Relaxed surfaces of InGa3Te4 (R3m)

Miller indices refer to the conventional cell with roughly a = 8.3 Å, c = 25.1 Å. A slab's termination, or an adsorbate's site, needn't be the most stable one. Unless it was free, the lattice is the bulk crystal's, which may come from another functional.

A (0001) slab (12 Ga, 4 In and 16 Te atoms), relaxed in r2SCAN+rVV10 with the first 16 atoms held:
32
Lattice="8.282 0 0 -4.141 7.1724 0 0 0 28.0513" pbc="T T F"
Ga 4.141 0.049 10.985
Ga 2.113 3.562 10.985
Ga 6.169 3.562 10.985
In 0 0 11.121
Te 0 4.782 12.138
Te 2.183 1.26 12.347
Te 6.099 1.26 12.347
Te 4.141 4.652 12.347
Te 0 2.266 15.704
Te -2.179 6.04 15.704
Te 2.179 6.04 15.704
Te 4.141 2.391 15.926
In 0 4.782 16.946
Ga 2.029 1.172 17.069
Ga 6.253 1.172 17.069
Ga 4.141 4.829 17.069
Te 2.178 1.257 7.173
Te 6.104 1.257 7.173
Te 4.141 4.658 7.173
Te 0 4.782 7.386
In 0 0 8.415
Ga 4.141 0.048 8.533
Ga 2.112 3.562 8.533
Ga 6.17 3.562 8.533
Ga 2.026 1.17 19.522
Ga 6.256 1.17 19.522
Ga 4.141 4.833 19.522
In 0 4.782 19.651
Te 4.141 2.391 20.663
Te 0 2.265 20.887
Te -2.179 6.04 20.887
Te 2.179 6.04 20.887

A (11-20) slab (18 Ga, 6 In and 24 Te atoms), relaxed in r2SCAN+rVV10:
48
Lattice="9.7824 0 0 2.7706 12.5144 0 0 0 26.988" pbc="T T F"
Te 9.323 6.409 6.967
Te 4.482 3.607 7.109
Ga 6.725 2.995 7.982
Ga 8.836 4.195 7.962
In 5.059 5.572 9.1
In 7.487 6.936 9.08
Te 2.817 7.176 9.241
Te 7.239 9.689 9.187
Te 6.4 0.769 9.41
Te 1.132 3.353 9.421
Ga 0.922 0.851 10.051
Ga 11.38 12.127 10.082
Te 3.021 0.056 11.307
Ga 3.578 8.571 11.283
Ga 5.705 9.792 11.276
Te 10.927 9.923 11.31
Ga 6.956 2.543 11.483
Ga 9.111 3.768 11.483
Te 4.713 3.923 11.48
Te 9.071 6.399 11.47
In 1.267 0.574 13.494
Te 6.4 0.87 13.494
Te 1.045 3.394 13.494
Ga 5.243 5.604 13.494
Ga 7.368 6.797 13.494
Te 3.048 7.114 13.494
Te 7.236 9.47 13.494
In 11.442 11.678 13.494
Ga 6.956 2.543 15.505
Ga 9.111 3.768 15.505
Te 4.713 3.923 15.508
Te 9.071 6.399 15.518
Te 3.021 0.056 15.681
Ga 3.578 8.571 15.705
Ga 5.705 9.792 15.712
Te 10.927 9.923 15.678
Ga 0.922 0.851 16.937
Ga 11.38 12.127 16.906
Te 6.4 0.769 17.578
Te 1.132 3.353 17.567
Te 2.817 7.176 17.747
Te 7.239 9.689 17.801
In 5.059 5.572 17.888
In 7.487 6.936 17.908
Ga 6.725 2.995 19.006
Ga 8.836 4.195 19.026
Te 4.482 3.607 19.879
Te 9.323 6.409 20.021

A (01-15) slab (18 Ga, 6 In and 24 Te atoms), relaxed in r2SCAN+rVV10 with the first 18 atoms held:
48
Lattice="8.282 0 0 4.141 14.6878 0 0 0 26.8913" pbc="T T F"
Te 8.282 11.323 11.337
Te 8.282 5.477 11.386
Te 4.141 11.553 11.445
Ga 8.282 0.939 12.952
In 4.141 0.978 13.091
Ga 6.253 11.226 13.084
Ga 10.311 11.226 13.084
Te 6.32 8.557 13.312
Te 10.244 8.557 13.312
Te 1.958 2.717 13.357
Te 6.324 2.717 13.357
In 4.141 8.254 15.054
Ga 8.282 8.365 15.127
Ga 6.254 12.648 15.079
Ga 10.31 12.648 15.079
Te 4.141 14.311 15.308
Te 4.141 5.485 15.505
Te 8.282 14.327 15.554
Te 8.282 3.15 7.411
Te 4.141 3.181 7.481
Te 2.192 7.19 7.642
Te 6.09 7.19 7.642
Ga 4.141 5.729 8.426
In 8.282 5.826 8.507
Ga 2.039 2.482 8.975
Ga 6.243 2.482 8.975
Te 6.091 14.488 9.108
Te 10.473 14.488 9.108
In 8.282 14.13 10.839
Ga 4.141 14.24 10.924
Ga 2.058 3.838 10.988
Ga 6.224 3.838 10.988
Te 4.141 5.499 11.119
Te 8.282 5.688 15.459
Ga 2.052 5.244 17.098
Ga 6.23 5.244 17.098
Ga 8.282 9.847 17.095
In 4.141 9.808 17.294
Te 6.307 11.574 17.559
Te 10.257 11.574 17.559
Te 2.07 2.806 17.994
Te 6.212 2.806 17.994
Ga 2.061 6.904 18.918
Ga 6.221 6.904 18.918
Ga 4.141 4.189 19.349
Te 8.282 8.532 19.484
In 8.282 4.279 19.577
Te 4.141 8.342 19.804

A (01-18) slab (24 Ga, 8 In and 32 Te atoms), relaxed in r2SCAN+rVV10 with the first 35 atoms held:
64
Lattice="8.282 0 0 0 20.9441 0 0 0 29.2194" pbc="T T F"
Te 1.962 3.975 11.477
Te 6.32 3.975 11.477
Ga 2.029 6.636 11.785
Ga 6.253 6.636 11.785
Te 4.141 15.734 11.9
Ga 4.141 10.976 12.531
In 0 10.986 12.676
Te 4.141 0.529 13.015
In 4.141 3.332 13.124
Te 0 0.733 13.166
Ga 0 3.426 13.218
Te 2.183 12.637 13.282
Te 6.099 12.637 13.282
Ga 2.028 7.634 14.023
Ga 6.254 7.634 14.023
Te 2.179 18.369 14.4
Te 6.103 18.369 14.4
Te 4.141 9.217 14.578
Ga 2.112 0.086 14.708
Ga 6.17 0.086 14.708
Te 0 9.184 14.822
Ga 0 4.426 15.454
In 4.141 4.436 15.598
Te 0 14.923 15.938
In 0 17.727 16.046
Te 4.141 15.128 16.089
Ga 4.141 17.82 16.14
Te 1.958 6.087 16.204
Te 6.324 6.087 16.204
Ga 2.113 1.084 16.945
Ga 6.169 1.084 16.945
Te 1.962 11.819 17.323
Te 6.32 11.819 17.323
Te 0 2.667 17.501
Te 4.141 2.634 17.745
Te 0 14.133 7.615
Te 4.141 14.362 7.727
Te 2.203 10.663 8.637
Te 6.079 10.663 8.637
Ga 2.088 13.332 8.887
Ga 6.194 13.332 8.887
Te 0 7.105 10.104
Te 4.141 7.284 10.249
In 0 9.925 10.186
Ga 4.141 9.986 10.305
Ga 2.052 14.374 11.261
Ga 6.23 14.374 11.261
Te 0 15.876 11.747
Ga 2.023 14.529 17.629
Ga 6.259 14.529 17.629
Ga 4.141 18.846 18.363
In 0 18.803 18.533
Ga 0 12.091 18.924
Te 2.172 20.475 19.14
Te 6.11 20.475 19.14
In 4.141 11.691 19.336
Ga 2.065 15.486 19.901
Ga 6.217 15.486 19.901
Te 4.141 17.101 20.434
Te 0 17 20.712
Ga 0 13.055 21.143
Te 2.19 13.914 22.109
Te 6.092 13.914 22.109
In 4.141 11.474 22.305
